Relaxed structures: amorphous In58Sn36W6 oxide

A learned potential made each cell by melting and quenching, and DFT then relaxed it at 0 K.

A cell of the glass, with its volume free (In20O62Sn13W2), relaxed in r2SCAN+rVV10:
97
Lattice="10.8049 0 0 0 10.8049 0 0 0 10.8049" pbc="T T T"
In 1.428 9.71 0.029
O 7.126 9.805 0.14
Sn 0.126 1.94 0.155
In 7.073 2.873 0.17
O 5.862 6.81 0.183
O 0.249 3.826 0.483
O 10.129 9.495 0.564
In 9.506 5.144 0.795
In 2.049 6.566 0.829
O 8.737 7.2 0.859
In 8.646 0.106 1.123
In 3.218 2.21 1.145
O 1.512 0.73 1.165
O 4.867 0.98 1.315
Sn 6.879 8.202 1.344
Sn 5.119 5.362 1.408
O 4.907 9.031 1.355
O 1.807 8.542 1.742
O 6.991 4.787 1.884
O 0.322 6.235 1.908
O 7.453 1.905 1.983
O 3.645 6.494 2.11
O 10.053 1.529 2.169
O 4.145 3.796 2.203
In 10.322 8.213 2.228
O 7.769 9.662 2.672
O 2.082 2.416 2.916
O 9.441 4.438 2.94
In 3.514 8.659 2.941
O 6.39 7.191 3.007
In 6.168 0.628 3.165
Sn 0.867 0.81 3.243
O 10.528 9.915 3.443
Sn 8.818 2.572 3.6
Sn 7.728 5.655 3.605
O 9.25 7.033 3.798
O 2.374 10.388 3.82
In 0.109 5.759 3.977
Sn 3.476 3.304 4.061
O 5.17 9.811 4.133
O 4.835 1.824 4.219
O 7.896 1.018 4.458
O 7.568 3.866 4.615
O 10.631 2.157 4.657
O 1.673 4.604 4.68
O 3.948 7.648 4.739
In 8.891 10.031 4.681
O 1.16 7.348 5.004
Sn 5.91 8.048 4.99
O 4.346 4.743 5.085
In 3.641 0.357 5.2
O 6.798 6.27 5.294
O 2.641 2.211 5.609
In 2.917 6.142 5.744
O 7.611 8.899 5.777
Sn 0.983 3.209 6.081
In 6.112 4.506 6.13
O 10.35 10.222 6.248
Sn 0.875 8.728 6.448
O 10.262 4.569 6.533
O 4.888 0.12 6.801
O 2.341 10.165 6.931
O 5.566 8.047 7.035
O 6.428 2.717 7.111
O 7.489 0.378 7.397
O 2.174 4.57 7.428
O 2.576 7.524 7.357
O 7.724 5.141 7.492
O 0.644 1.984 7.574
O 10.655 7.585 7.704
Sn 7.285 9.018 7.803
W 5.927 1.22 7.853
O 5.012 5.11 7.942
In 3.938 9.046 7.857
In 9.775 0.639 7.998
O 4.095 2.159 8.127
O 9.034 2.683 8.115
W 9.233 4.423 8.059
In 2.316 1.057 8.441
In 1.323 6.263 8.547
O 8.964 9.696 8.708
O 5.659 9.838 8.85
O 7.74 7.424 8.918
Sn 3.64 4.006 8.971
O 10.263 5.405 9.245
In 6.477 5.816 9.267
O 0.562 0.432 9.539
O 6.122 1.412 9.713
In 9.644 8.021 9.7
O 3.262 10.204 9.742
O 2.804 5.585 9.95
O 8.081 4.466 10.027
O 2.455 2.622 10.067
O 0.969 7.7 10.131
O 8.995 1.581 10.451
O 5.229 4.101 10.512
Sn 5.171 10.412 10.716

A cell of the glass, with its volume free (In22O65Sn13W2), relaxed in r2SCAN+rVV10:
102
Lattice="11.1216 0 0 0 11.1216 0 0 0 11.1216" pbc="T T T"
Sn 10.284 1.876 0.103
O 8.769 0.482 0.213
O 1.231 6.624 0.54
O 9.684 5.577 0.618
In 3.61 10.332 0.675
O 3.339 2.925 0.865
O 4.485 5.921 1.18
O 7.248 9.008 1.219
O 0.82 1.588 1.297
Sn 3.102 7.266 1.346
In 8.643 7.259 1.324
O 1.911 9.031 1.301
O 6.952 4.058 1.414
O 9.554 3.12 1.532
O 10.284 8.534 1.719
In 4.9 4.05 1.786
In 0.101 4.564 1.755
O 4.502 8.744 2.031
In 0.622 10.723 2.022
In 8.298 10.714 2.011
O 2.846 0.186 2.344
O 7.103 1.377 2.395
Sn 2.434 2.192 2.605
O 7.266 6.903 2.827
Sn 8.041 3.081 2.85
O 9.992 0.394 2.963
O 1.419 3.808 3.138
Sn 6.17 8.591 3.073
O 10.528 5.977 3.236
O 2.384 7.049 3.228
O 4.376 2.55 3.279
In 0.401 7.748 3.299
O 7.293 10.067 3.701
O 0.835 9.653 3.867
In 6.028 0.755 4.052
O 9.671 3.081 4.187
O 6.722 3.819 4.152
O 4.55 5.395 4.323
In 2.752 10.22 4.346
In 6.757 5.871 4.539
O 4.797 10.289 4.471
O 2.036 1.133 4.556
Sn 9.838 1.127 4.794
O 5.771 7.698 4.891
In 10.568 4.882 4.993
O 7.879 1.263 5.108
Sn 3.206 6.667 5.056
In 4.752 3.475 5.173
O 8.639 5.704 5.42
O 1.354 5.975 5.589
O 9.605 10.299 5.562
O 3.16 8.559 5.66
O 5.322 1.582 5.915
O 2.787 3.532 5.951
In 5.254 9.155 6.247
O 11.007 1.523 6.374
Sn 1.908 1.793 6.442
O 6.997 10.276 6.753
O 5.759 4.36 6.852
Sn 7.039 1.347 6.968
O 10.883 4.36 7.003
O 3.578 6.182 7.142
O 8.288 2.9 7.216
In 8.084 4.894 7.187
O 8.812 8.085 7.21
W 8.972 9.889 7.169
Sn 1.817 4.841 7.253
O 2.541 0.221 7.478
O 6.8 6.372 7.963
O 8.589 0.467 8.118
In 10.175 2.589 8.102
O 10.501 9.978 8.086
O 1.601 2.969 8.152
O 4.404 9.104 8.159
W 5.227 4.998 8.533
O 5.988 1.17 8.689
In 4.289 0.005 8.796
O 1.617 6.062 8.837
Sn 3.117 7.596 8.788
O 3.801 3.993 8.969
O 9.137 5.43 8.96
Sn 8.291 7.322 9.05
In 1.059 10.792 9.093
O 1.579 8.766 9.333
O 4.746 6.545 9.428
O 7.463 9.138 9.377
O 0.168 1.481 9.517
O 6.381 4.186 9.6
In 7.353 0.075 9.916
O 9.086 2.87 9.935
In 11.026 5.653 9.982
O 10.098 7.641 10
O 2.824 0.531 10.208
In 2.262 2.707 10.201
O 3.752 8.307 10.744
In 5.887 8.321 10.718
O 5.406 10.502 10.671
In 8.085 4.477 10.823
O 7.358 6.73 10.79
O 0.568 3.835 10.872
Sn 0.414 8.475 11.086
O 0.124 10.434 11.061

A cell of the glass, with its volume free (In20O62Sn13W2), relaxed in r2SCAN+rVV10:
97
Lattice="10.8016 0 0 0 10.8016 0 0 0 10.8016" pbc="T T T"
In 5.287 4.812 0.237
O 6.435 0.198 0.324
O 3.988 2.737 0.432
Sn 9.891 6.744 0.428
O 3.638 6.14 0.471
O 9.553 4.71 0.595
O 0.13 8.476 0.561
O 8.906 10.599 0.748
O 7.055 5.637 1.133
O 0.956 5.984 1.051
O 8.212 2.616 1.211
Sn 10.794 10.411 1.247
O 0.627 1.549 1.329
In 0.558 3.723 1.501
Sn 6.78 7.582 1.686
O 3.535 8.706 1.694
Sn 7.556 0.795 1.877
O 8.809 7.596 1.985
In 4.603 10.581 2.126
O 4.827 4.603 2.306
In 2.583 6.848 2.266
O 5.75 1.788 2.357
O 6.575 9.576 2.428
Sn 3.846 2.901 2.482
In 8.338 4.409 2.481
O 3.059 1.043 2.74
O 2.103 3.854 2.95
O 10.416 9.864 3.145
O 10.158 3.642 3.195
O 0.768 7.238 3.388
O 5.938 7.189 3.462
O 8.008 1.193 3.775
Sn 9.715 7.889 3.781
O 8.9 5.971 3.996
O 6.999 4.018 4.065
In 5.047 5.395 4.224
O 3.212 6.349 4.183
O 5.167 0.193 4.345
Sn 6.288 2.015 4.415
O 4.44 2.925 4.494
In 6.219 9.113 4.493
In 0.791 3.58 4.68
O 8.147 8.504 4.842
In 3.294 1.107 4.992
O 1.253 1.571 4.99
In 0.325 10.573 4.973
O 2.419 9.788 5.21
In 1.526 6.932 5.286
Sn 7.937 5.2 5.518
O 10.658 8.529 5.615
O 0.436 5.31 5.923
O 4.899 8.783 6.099
O 7.277 10.636 6.132
O 2.544 3.384 6.246
O 6.039 5.463 6.162
O 6.438 2.533 6.423
O 9.007 3.756 6.407
O 9.902 0.49 6.562
In 8.826 9.112 6.73
O 3.961 0.328 6.872
O 2.633 7.53 6.904
W 3.057 9.274 6.889
In 8.207 1.673 7.039
O 8.694 6.558 6.971
Sn 5.758 10.19 7.356
Sn 10.098 5.133 7.632
In 5.653 4.035 7.742
O 1.523 9.843 7.733
W 2.329 3.363 7.991
O 0.458 3.564 8.042
O 7.091 8.733 8.081
In 0.04 0.728 8.447
O 2.725 5.126 8.351
O 4.124 2.821 8.484
O 4.244 9.261 8.522
O 6.654 0.628 8.62
O 1.927 1.626 8.648
In 7.255 6.724 8.724
O 9.617 9.648 8.661
O 8.497 4.856 8.887
O 9.139 1.908 8.988
O 5.542 5.663 9.05
O 0.129 6.401 9.19
In 0.573 8.661 9.286
O 2.375 7.774 9.747
O 6.45 3.288 9.838
In 7.757 9.762 9.916
In 5.276 1.511 9.987
Sn 2.022 5.762 10.111
Sn 8.441 3.355 10.184
O 8.401 7.617 10.216
O 0.904 10.633 10.236
O 1.635 3.749 10.438
Sn 3.963 8.716 10.488
In 2.243 1.499 10.772
O 5.89 8.185 10.754
O 3.825 10.799 10.797

A cell of the glass, with its volume free (In22O65Sn13W2), relaxed in r2SCAN+rVV10:
102
Lattice="11.0039 0 0 0 11.0039 0 0 0 11.0039" pbc="T T T"
O 0.292 8.328 0.014
In 1.406 2.12 0.223
In 4.017 3.966 0.337
In 3.957 7.157 0.32
O 8.277 3.118 0.507
O 1.292 0.034 0.669
O 6.095 10.323 0.728
O 9.562 6.21 0.917
O 3.257 9.162 1.138
In 10.077 4.056 1.182
O 6.896 5.375 1.447
W 10.489 7.675 1.537
O 5.331 2.905 1.625
O 9.448 9.148 1.733
O 10.832 2.072 1.757
O 2.555 3.185 1.836
O 3.901 5.668 1.864
O 5.37 7.934 1.866
In 9.628 0.29 2.019
O 4.127 0.431 2.085
O 1.142 7.139 2.083
W 5.055 9.786 2.065
Sn 7.215 3.309 2.209
In 2.154 10.508 2.534
O 7.838 1.406 2.641
O 8.886 4.151 2.922
In 5.758 6.062 3.035
Sn 4.002 2.392 3.058
In 2.175 5.461 3.053
O 0.283 4.617 3.226
O 0.276 10.446 3.277
O 9.961 7.309 3.46
O 6.156 9.935 3.457
In 0.688 2.565 3.664
O 2.404 1.321 3.826
O 6.288 4.096 3.891
O 3.567 9.614 3.875
O 8.923 10.276 4.23
In 7.167 0.502 4.338
O 3.36 3.994 4.291
Sn 9.587 5.389 4.277
O 5.133 1.613 4.558
O 10.14 1.607 4.699
O 7.893 6.628 4.713
O 2.084 6.627 4.794
O 5.244 6.942 4.752
Sn 8.865 8.392 4.912
In 3.603 8.007 5.184
Sn 10.774 10.754 5.21
In 3.621 0.296 5.332
O 0.998 3.221 5.677
O 8.773 4.065 5.808
In 6.521 3.429 5.865
O 10.41 6.081 5.955
O 7.26 9.169 6.022
O 1.678 10.737 5.955
O 10.445 8.886 6.081
O 7.237 1.314 6.218
Sn 2.822 3.7 6.21
In 6.578 7.13 6.418
In 10.173 2.691 6.635
Sn 1.134 6.886 6.572
O 4.8 10.321 6.7
O 2.438 8.383 6.86
O 10.591 0.668 7.12
O 2.954 1.765 7.132
O 4.668 3.675 7.055
O 6.862 5.073 7.232
O 2.273 5.272 7.348
O 4.774 7.122 7.397
Sn 6.728 10.682 7.411
O 8.471 7.244 7.506
Sn 8.976 5.33 7.572
Sn 1.534 0.416 7.848
O 10.594 4.268 8.039
In 4.095 8.928 8.249
O 8.863 2.226 8.404
O 0.29 6.94 8.431
O 8.566 10.248 8.42
In 4.919 5.397 8.542
In 9.842 8.453 8.53
In 4.427 1.972 8.708
O 6.296 1.164 8.839
O 6.068 9.4 8.849
O 0.317 9.993 8.986
O 2.971 10.678 9.049
Sn 9.852 0.667 9.155
In 1.183 5.144 9.229
O 0.63 1.619 9.28
O 8.317 5.018 9.529
In 7.431 2.972 9.642
O 5.503 3.717 9.726
O 2.925 8.062 9.757
O 3.229 5.416 10.018
O 3.157 2.439 10.198
O 5.715 6.668 10.177
O 8.487 8.028 10.301
In 7.481 9.838 10.331
Sn 1.824 9.561 10.453
Sn 7.576 6.326 10.813
O 9.003 0.238 10.925
O 0.674 4.148 10.942

A cell of the glass, with its volume free (In20O63Sn12W3), relaxed in r2SCAN+rVV10:
98
Lattice="10.8007 0 0 0 10.8007 0 0 0 10.8007" pbc="T T T"
O 5.89 2.971 0.002
In 0.534 2.221 0.129
O 2.436 3.628 0.125
O 4.71 10.36 0.124
O 1.725 6.04 0.288
W 8.665 5.206 0.449
In 8.775 10.409 0.709
Sn 5.737 1.149 0.916
Sn 4.403 3.952 0.86
O 10.522 4.312 0.904
In 5.693 7.49 0.887
Sn 2.914 9.888 0.98
O 1.179 8.762 1.498
O 4.03 2.067 1.631
O 8.079 3.988 1.603
O 7.614 1.078 1.658
W 1.444 4.774 1.667
O 8.995 6.518 1.709
O 5.443 5.555 1.788
O 10.324 0.883 1.925
O 3.914 8.392 2.043
O 1.183 2.982 2.264
O 3.171 4.634 2.375
O 6.761 8.062 2.544
In 8.955 2.374 2.631
O 9.323 9.274 2.564
O 2.266 0.047 2.665
O 5.483 0.183 2.783
Sn 0.363 10.095 2.774
O 1.026 6.029 2.907
O 5.78 3.379 2.973
Sn 8.569 7.563 3.343
In 2.688 2.044 3.368
W 5.665 5.126 3.668
In 2.646 7.777 3.774
In 5.623 9.138 3.836
Sn 5.903 1.635 4.102
O 9.923 3.438 4.113
O 7.303 5.773 4.072
O 4.394 6.438 4.125
O 7.72 2.189 4.412
O 0.857 9.127 4.466
In 0.393 4.965 4.718
O 9.779 6.637 4.735
O 4.125 1.702 4.88
O 2.257 3.793 4.943
O 3.887 9.079 4.916
O 7.615 8.306 5.043
O 9.638 0.59 5.237
O 1.614 1.188 5.154
O 5.284 4.314 5.247
O 1.831 6.558 5.441
O 6.167 10.76 5.396
Sn 9.11 2.612 5.817
In 3.531 5.272 5.942
In 8.064 10.107 6.03
Sn 0.568 10.53 5.972
In 8.108 6.307 6.1
In 4.063 10.759 6.13
O 0.081 3.55 6.538
Sn 1.874 2.602 6.646
O 8.433 4.319 6.666
In 0.579 7.621 6.728
O 10.018 9.338 6.905
O 1.965 9.337 7.097
O 8.352 1.602 7.449
O 4.427 6.499 7.352
O 3.224 1.352 7.496
O 9.77 6.63 7.497
O 2.805 4.145 7.575
O 0.582 0.905 7.705
O 7.164 6.868 7.869
O 4.516 9.848 8.009
O 5.964 4.01 8.071
O 7.699 9.644 8.085
In 9.907 4.654 8.223
In 3.43 8.012 8.299
In 9.539 0.15 8.54
O 1.649 6.749 8.527
In 2.279 0.033 8.787
Sn 5.739 5.799 8.782
In 7.127 2.643 8.985
In 8.57 7.822 9.092
O 0.64 3.66 9.175
Sn 2.255 4.906 9.336
Sn 6.033 9.733 9.326
O 8.594 4.016 9.727
O 5.182 7.792 9.661
O 6.71 0.752 9.829
O 2.439 8.969 9.935
O 10.004 9.226 9.897
O 4.185 5.304 10.047
O 9.848 6.35 10.08
O 9.568 1.24 10.26
In 0.682 7.772 10.447
O 7.095 6.027 10.563
O 1.906 0.633 10.706
O 7.355 8.93 10.701

A cell of the glass, with its volume free (In20O62Sn13W2), relaxed in r2SCAN+rVV10:
97
Lattice="10.8543 0 0 0 10.8543 0 0 0 10.8543" pbc="T T T"
O 4.87 10.493 0.02
O 9.58 6.397 0.132
Sn 2.904 3.903 0.17
In 3.073 6.983 0.26
O 1.332 8.026 0.325
O 4.403 2.503 0.38
O 7.206 1.749 0.516
O 9.211 3.703 0.592
In 8.395 10.781 1.031
O 1.785 3.244 1.779
O 6.47 4.248 1.757
In 8.405 5.295 1.754
O 3.534 5.366 1.772
In 0.114 7.378 1.755
O 9.653 9.183 1.925
Sn 5.709 2.4 1.961
O 7 6.943 2.002
In 4.987 9.747 1.96
O 3.746 8.121 2.064
O 7.011 9.662 2.154
O 9.841 0.953 2.366
O 4.586 0.767 2.535
In 5.388 5.845 2.661
O 9.497 6.695 2.976
O 1.231 8.84 3.022
Sn 8.127 8.216 3.134
O 9.018 3.92 3.231
O 7.103 1.745 3.321
O 4.151 3.209 3.322
Sn 2.475 4.449 3.267
O 1.693 6.409 3.403
Sn 10.668 10.272 3.448
Sn 10.425 2.548 3.471
In 3.134 1.415 3.775
O 1.074 1.092 3.894
W 2.803 8.115 3.893
O 4.332 7.02 4.238
O 0.749 3.942 4.278
O 3.323 9.778 4.313
O 8.76 9.878 4.275
O 6.149 5.021 4.429
In 7.454 3.495 4.547
O 7.606 7.428 4.943
Sn 7.582 0.555 4.969
O 5.936 10.193 5.017
O 9.322 1.801 5.134
O 0.364 9.852 5.326
O 2.924 4.69 5.363
In 1.059 5.719 5.588
O 2.229 7.703 5.649
O 10.247 6.851 5.801
O 3.24 1.546 5.868
O 6.494 2.058 5.859
In 4.826 5.564 5.86
O 8.574 4.28 6.212
In 6.812 8.715 6.331
In 1.319 0.492 6.357
In 4.555 0.044 6.474
Sn 8.473 6.234 6.492
In 10.56 8.645 6.833
O 0.897 2.39 6.863
O 7.784 10.565 6.885
In 9.792 2.825 7.052
O 6.556 6.293 7.083
In 2.681 3.464 7.264
O 5.101 9 7.433
O 2.728 10.121 7.352
O 4.818 3.98 7.475
O 3.887 6.387 7.52
O 1.094 4.977 7.609
Sn 3.054 8.14 7.617
O 8.546 8.197 7.553
In 6.239 2.514 7.836
O 10.703 10.592 7.869
O 1.118 7.956 8.238
O 8.248 1.844 8.282
O 4.967 0.946 8.399
O 9.263 6.022 8.447
Sn 8.84 10.689 8.628
In 5.53 5.621 8.825
O 9.968 3.448 9.109
O 2.719 2.778 9.307
Sn 0.024 5.236 9.316
O 7.063 3.747 9.48
In 5.574 9.123 9.507
Sn 8.568 7.583 9.631
O 3.625 8.308 9.586
In 1.038 9.503 9.729
O 6.607 7.225 9.8
O 9.821 9.126 9.815
O 7.48 9.853 9.887
Sn 3.686 1.035 9.984
W 8.431 2.714 10.214
O 4.115 5.358 10.237
O 9.365 1.007 10.302
O 1.983 0.246 10.466
O 1.426 5.298 10.683
